Relaxed structures from a DFT study of these cases:
- an inhibitor layer of butanethiol (bound by BuSH → C4H9S* + ½ H2) on bare TiN(100)
- a full inhibitor layer of butanethiol (bound by BuSH → C4H9S* + ½ H2) on bare TiN(100)

They can include metastable forms and reference structures, such as a clean host or a free molecule. Learned potentials proposed many of the starting structures, and made any amorphous part.

A slab (80 N and 80 Ti atoms), relaxed in r2SCAN+rVV10 with the first 80 atoms held:
160
Lattice="13.3585 0 0 0 13.3585 0 0 0 27.5" pbc="T T F"
N 0 0 6
N 6.679 0 6
Ti 4.676 0.668 6
Ti 11.355 0.668 6
N 2.672 1.336 6
N 9.351 1.336 6
Ti 0.668 2.004 6
Ti 7.347 2.004 6
N 5.343 2.672 6
N 12.023 2.672 6
Ti 3.34 3.34 6
Ti 10.019 3.34 6
N 1.336 4.008 6
N 8.015 4.008 6
Ti 6.011 4.676 6
Ti 12.691 4.676 6
N 4.008 5.343 6
N 10.687 5.343 6
Ti 2.004 6.011 6
Ti 8.683 6.011 6
N 0 6.679 6
N 6.679 6.679 6
Ti 4.676 7.347 6
Ti 11.355 7.347 6
N 2.672 8.015 6
N 9.351 8.015 6
Ti 0.668 8.683 6
Ti 7.347 8.683 6
N 5.343 9.351 6
N 12.023 9.351 6
Ti 3.34 10.019 6
Ti 10.019 10.019 6
N 1.336 10.687 6
N 8.015 10.687 6
Ti 6.011 11.355 6
Ti 12.691 11.355 6
N 4.008 12.023 6
N 10.687 12.023 6
Ti 2.004 12.691 6
Ti 8.683 12.691 6
Ti 0 0 8.112
Ti 6.679 0 8.112
N 4.676 0.668 8.112
N 11.355 0.668 8.112
Ti 2.672 1.336 8.112
Ti 9.351 1.336 8.112
N 0.668 2.004 8.112
N 7.347 2.004 8.112
Ti 5.343 2.672 8.112
Ti 12.023 2.672 8.112
N 3.34 3.34 8.112
N 10.019 3.34 8.112
Ti 1.336 4.008 8.112
Ti 8.015 4.008 8.112
N 6.011 4.676 8.112
N 12.691 4.676 8.112
Ti 4.008 5.343 8.112
Ti 10.687 5.343 8.112
N 2.004 6.011 8.112
N 8.683 6.011 8.112
Ti 0 6.679 8.112
Ti 6.679 6.679 8.112
N 4.676 7.347 8.112
N 11.355 7.347 8.112
Ti 2.672 8.015 8.112
Ti 9.351 8.015 8.112
N 0.668 8.683 8.112
N 7.347 8.683 8.112
Ti 5.343 9.351 8.112
Ti 12.023 9.351 8.112
N 3.34 10.019 8.112
N 10.019 10.019 8.112
Ti 1.336 10.687 8.112
Ti 8.015 10.687 8.112
N 6.011 11.355 8.112
N 12.691 11.355 8.112
Ti 4.008 12.023 8.112
Ti 10.687 12.023 8.112
N 2.004 12.691 8.112
N 8.683 12.691 8.112
N 0 0 10.24
N 6.679 0 10.24
Ti 4.675 0.668 10.223
Ti 11.354 0.667 10.222
N 2.672 1.336 10.24
N 9.351 1.335 10.24
Ti 0.669 2.004 10.223
Ti 7.347 2.004 10.223
N 5.344 2.672 10.24
N 12.023 2.672 10.24
Ti 3.341 3.339 10.222
Ti 10.019 3.339 10.22
N 1.337 4.007 10.24
N 8.015 4.008 10.24
Ti 6.01 4.676 10.222
Ti 12.691 4.676 10.219
N 4.007 5.343 10.241
N 10.687 5.343 10.24
Ti 2.003 6.011 10.224
Ti 8.682 6.011 10.223
N 0 6.68 10.24
N 6.679 6.679 10.24
Ti 4.676 7.347 10.223
Ti 11.356 7.347 10.222
N 2.672 8.015 10.24
N 9.351 8.015 10.24
Ti 0.668 8.684 10.222
Ti 7.347 8.683 10.222
N 5.343 9.351 10.24
N 12.023 9.351 10.24
Ti 3.339 10.019 10.223
Ti 10.019 10.019 10.223
N 1.336 10.687 10.24
N 8.015 10.686 10.24
Ti 6.011 11.355 10.223
Ti 12.691 11.354 10.223
N 4.008 12.023 10.24
N 10.687 12.023 10.24
Ti 2.004 12.691 10.222
Ti 8.683 12.689 10.222
Ti 0 0.001 12.232
Ti 6.679 -0.001 12.234
Ti 2.673 1.335 12.234
Ti 9.351 1.336 12.233
Ti 5.345 2.672 12.234
Ti 12.022 2.671 12.234
Ti 1.335 4.007 12.233
Ti 8.016 4.009 12.233
Ti 4.007 5.343 12.234
Ti 10.687 5.343 12.233
Ti 0 6.68 12.233
Ti 6.678 6.68 12.234
Ti 2.673 8.015 12.234
Ti 9.352 8.014 12.233
Ti 5.343 9.352 12.234
Ti 12.023 9.351 12.234
Ti 1.336 10.687 12.234
Ti 8.014 10.686 12.234
Ti 4.008 12.022 12.234
Ti 10.687 12.023 12.234
N 4.676 0.668 12.39
N 11.355 0.668 12.389
N 0.668 2.004 12.389
N 7.347 2.004 12.39
N 3.339 3.34 12.389
N 10.019 3.34 12.389
N 6.012 4.675 12.39
N 12.691 4.675 12.388
N 2.004 6.011 12.39
N 8.684 6.011 12.389
N 4.675 7.347 12.39
N 11.355 7.347 12.389
N 0.668 8.683 12.389
N 7.347 8.683 12.39
N 3.34 10.019 12.39
N 10.019 10.019 12.39
N 6.011 11.354 12.39
N 12.691 11.355 12.39
N 2.004 12.691 12.39
N 8.683 12.691 12.389

A slab (36 C, 81 H, 80 N, 9 S and 80 Ti atoms), relaxed in r2SCAN+rVV10 with the first 80 atoms held:
286
Lattice="13.3585 0 0 0 13.3585 0 0 0 27.5" pbc="T T F"
N 0 0 6
N 6.679 0 6
Ti 4.676 0.668 6
Ti 11.355 0.668 6
N 2.672 1.336 6
N 9.351 1.336 6
Ti 0.668 2.004 6
Ti 7.347 2.004 6
N 5.343 2.672 6
N 12.023 2.672 6
Ti 3.34 3.34 6
Ti 10.019 3.34 6
N 1.336 4.008 6
N 8.015 4.008 6
Ti 6.011 4.676 6
Ti 12.691 4.676 6
N 4.008 5.343 6
N 10.687 5.343 6
Ti 2.004 6.011 6
Ti 8.683 6.011 6
N 0 6.679 6
N 6.679 6.679 6
Ti 4.676 7.347 6
Ti 11.355 7.347 6
N 2.672 8.015 6
N 9.351 8.015 6
Ti 0.668 8.683 6
Ti 7.347 8.683 6
N 5.343 9.351 6
N 12.023 9.351 6
Ti 3.34 10.019 6
Ti 10.019 10.019 6
N 1.336 10.687 6
N 8.015 10.687 6
Ti 6.011 11.355 6
Ti 12.691 11.355 6
N 4.008 12.023 6
N 10.687 12.023 6
Ti 2.004 12.691 6
Ti 8.683 12.691 6
Ti 0 0 8.112
Ti 6.679 0 8.112
N 4.676 0.668 8.112
N 11.355 0.668 8.112
Ti 2.672 1.336 8.112
Ti 9.351 1.336 8.112
N 0.668 2.004 8.112
N 7.347 2.004 8.112
Ti 5.343 2.672 8.112
Ti 12.023 2.672 8.112
N 3.34 3.34 8.112
N 10.019 3.34 8.112
Ti 1.336 4.008 8.112
Ti 8.015 4.008 8.112
N 6.011 4.676 8.112
N 12.691 4.676 8.112
Ti 4.008 5.343 8.112
Ti 10.687 5.343 8.112
N 2.004 6.011 8.112
N 8.683 6.011 8.112
Ti 0 6.679 8.112
Ti 6.679 6.679 8.112
N 4.676 7.347 8.112
N 11.355 7.347 8.112
Ti 2.672 8.015 8.112
Ti 9.351 8.015 8.112
N 0.668 8.683 8.112
N 7.347 8.683 8.112
Ti 5.343 9.351 8.112
Ti 12.023 9.351 8.112
N 3.34 10.019 8.112
N 10.019 10.019 8.112
Ti 1.336 10.687 8.112
Ti 8.015 10.687 8.112
N 6.011 11.355 8.112
N 12.691 11.355 8.112
Ti 4.008 12.023 8.112
Ti 10.687 12.023 8.112
N 2.004 12.691 8.112
N 8.683 12.691 8.112
Ti 4.691 0.654 10.212
Ti 11.373 0.677 10.225
N 2.67 1.339 10.238
Ti 0.632 1.997 10.219
Ti 7.36 2.023 10.242
Ti 3.353 3.355 10.247
N 1.334 4.002 10.25
Ti 5.998 4.663 10.237
Ti 12.688 4.676 10.22
N 10.68 5.342 10.241
Ti 1.987 6.02 10.222
Ti 8.668 6.019 10.214
Ti 4.687 7.337 10.236
Ti 11.342 7.365 10.219
Ti 0.676 8.692 10.222
Ti 7.33 8.677 10.232
Ti 3.33 10.002 10.23
Ti 10.025 10.029 10.22
Ti 6.026 11.356 10.222
Ti 12.677 11.352 10.237
Ti 2.014 12.672 10.208
Ti 8.677 12.697 10.245
N 6.684 0.011 10.267
N 9.359 1.329 10.281
N 5.345 2.664 10.27
N 12.022 2.678 10.257
Ti 10.035 3.313 10.251
N 8.02 4.012 10.279
N 3.996 5.347 10.272
N 6.675 6.667 10.271
N 13.345 6.688 10.26
N 2.675 8.004 10.269
N 9.339 8.027 10.259
N 5.336 9.353 10.267
N 12.026 9.35 10.266
N 1.329 10.689 10.264
N 8.019 10.681 10.269
N 4.015 12.005 10.258
N 10.683 12.035 10.269
N 0.01 13.346 10.275
N 4.617 0.62 12.241
N 11.431 0.686 12.243
Ti 2.682 1.338 12.217
Ti 10.684 5.343 12.226
N 8.73 6.05 12.248
N 2.073 12.707 12.233
N 0.699 1.987 12.326
N 7.418 2.035 12.299
Ti 1.312 4.011 12.256
N 5.939 4.639 12.298
N 12.68 4.719 12.313
N 1.915 5.987 12.273
N 11.278 7.332 12.269
N 4.727 7.373 12.275
N 0.721 8.712 12.261
N 7.278 8.65 12.291
N 3.274 9.982 12.289
N 10.076 10.053 12.255
N 12.628 11.328 12.3
N 6.07 11.384 12.255
N 8.614 12.661 12.291
Ti 6.664 0.037 12.366
Ti 9.385 1.323 12.39
Ti 5.34 2.663 12.381
N 3.329 3.334 12.428
N 10.031 3.342 12.423
Ti 8.021 4.022 12.393
Ti 3.986 5.342 12.385
Ti 6.696 6.645 12.377
Ti 13.334 6.708 12.365
Ti 2.68 7.981 12.368
Ti 9.331 8.05 12.367
Ti 12.035 9.327 12.366
Ti 5.336 9.365 12.377
Ti 1.33 10.712 12.373
Ti 8.026 10.672 12.369
Ti 4.03 11.98 12.357
Ti 10.682 12.041 12.381
Ti 0.029 13.331 12.388
Ti 12.06 2.671 12.479
S 10.24 0.046 14.511
S 6.036 1.454 14.521
S 7.628 5.396 14.538
S 3.568 6.672 14.519
S 12.936 8.043 14.512
S 8.943 9.428 14.513
S 4.937 10.762 14.515
S 0.964 12.122 14.503
H 3.91 0.329 14.715
S 12.688 2.717 14.79
H 8.024 12.568 14.995
H 1.374 5.826 15.106
H 10.733 7.237 15.123
H 5.447 4.576 15.155
H 6.766 8.608 15.164
H 2.765 9.915 15.154
H 12.132 11.353 15.163
C 4.568 0.866 15.411
H 3.347 2.646 15.388
H 10.763 4.087 15.367
C 2.324 5.949 15.639
C 11.693 7.339 15.644
C 8.925 12.771 15.587
H 10.54 2.381 15.745
C 6.387 4.731 15.696
C 7.721 8.755 15.682
C 3.717 10.068 15.675
C 13.086 11.499 15.681
C 11.251 3.21 15.806
H 2.677 4.955 15.928
H 12.032 6.337 15.927
H 6.739 3.748 16.019
H 8.08 7.767 15.981
H 4.085 9.082 15.97
H 0.07 10.516 16.015
H 9.265 11.813 15.987
H 4.913 0.119 16.129
C 3.803 1.97 16.125
H 8.317 1.357 16.246
H 2.03 0.797 16.434
H 12.586 0.071 16.48
H 5.762 6.603 16.537
H 1.764 7.812 16.534
H 11.151 9.205 16.545
H 7.113 10.616 16.557
H 3.073 11.909 16.567
C 8.619 0.405 16.696
H 4.499 2.577 16.713
H 8.819 3.729 16.881
C 6.183 5.655 16.885
C 2.15 6.841 16.861
C 11.55 8.237 16.867
C 7.55 9.668 16.886
C 3.535 10.971 16.886
C 12.928 12.457 16.852
C 2.726 1.39 17.037
H 6.699 12.863 17.022
H 1.436 3.122 17.114
H 9.532 0.598 17.271
C 11.653 3.468 17.254
H 12.138 4.448 17.325
H 7.155 5.884 17.334
H 3.135 7.03 17.304
H 12.547 8.431 17.281
H 8.537 9.903 17.306
H 4.519 11.225 17.298
H 0.55 12.624 17.314
H 12.409 2.735 17.549
H 4.285 4.857 17.513
H 0.234 6.096 17.487
H 9.663 7.46 17.545
H 10.982 11.762 17.45
H 9.468 5.201 17.582
H 5.692 8.818 17.555
H 1.7 10.078 17.567
C 7.516 13.274 17.626
H 3.202 0.696 17.74
C 1.962 2.457 17.802
C 9.24 4.155 17.794
H 6.563 1.831 17.912
C 5.273 5.046 17.947
C 1.228 6.25 17.921
C 11.966 11.926 17.907
C 10.662 7.648 17.955
C 6.68 9.045 17.972
C 2.688 10.323 17.976
C 10.479 3.391 18.236
H 5.667 4.067 18.244
H 1.59 5.258 18.209
H 12.309 10.942 18.249
H 7.89 12.442 18.232
H 11.059 6.671 18.256
H 7.11 8.083 18.269
H 3.14 9.368 18.266
H 10.208 2.34 18.382
H 2.638 3.059 18.417
C 6.978 1.022 18.521
H 1.215 2.012 18.464
H 8.463 4.125 18.562
H 11.506 0.499 18.772
H 4.746 6.917 18.919
H 0.758 8.132 18.9
H 10.165 9.536 18.902
H 6.078 10.895 18.939
H 2.058 12.16 18.948
H 7.769 1.451 19.141
C 11.839 12.868 19.095
H 6.19 0.661 19.185
H 10.817 3.755 19.212
C 5.134 5.929 19.181
C 1.12 7.133 19.157
C 10.557 8.553 19.175
C 6.528 9.934 19.198
C 2.534 11.21 19.204
H 2.096 7.254 19.635
H 11.538 8.707 19.633
H 3.508 11.438 19.644
H 12.802 12.994 19.596
H 6.103 6.078 19.665
H 7.501 10.139 19.655
H 11.124 12.497 19.833
H 4.457 5.488 19.916
H 0.436 6.709 19.895
H 9.897 8.128 19.933
H 5.898 9.462 19.955
H 1.925 10.728 19.972
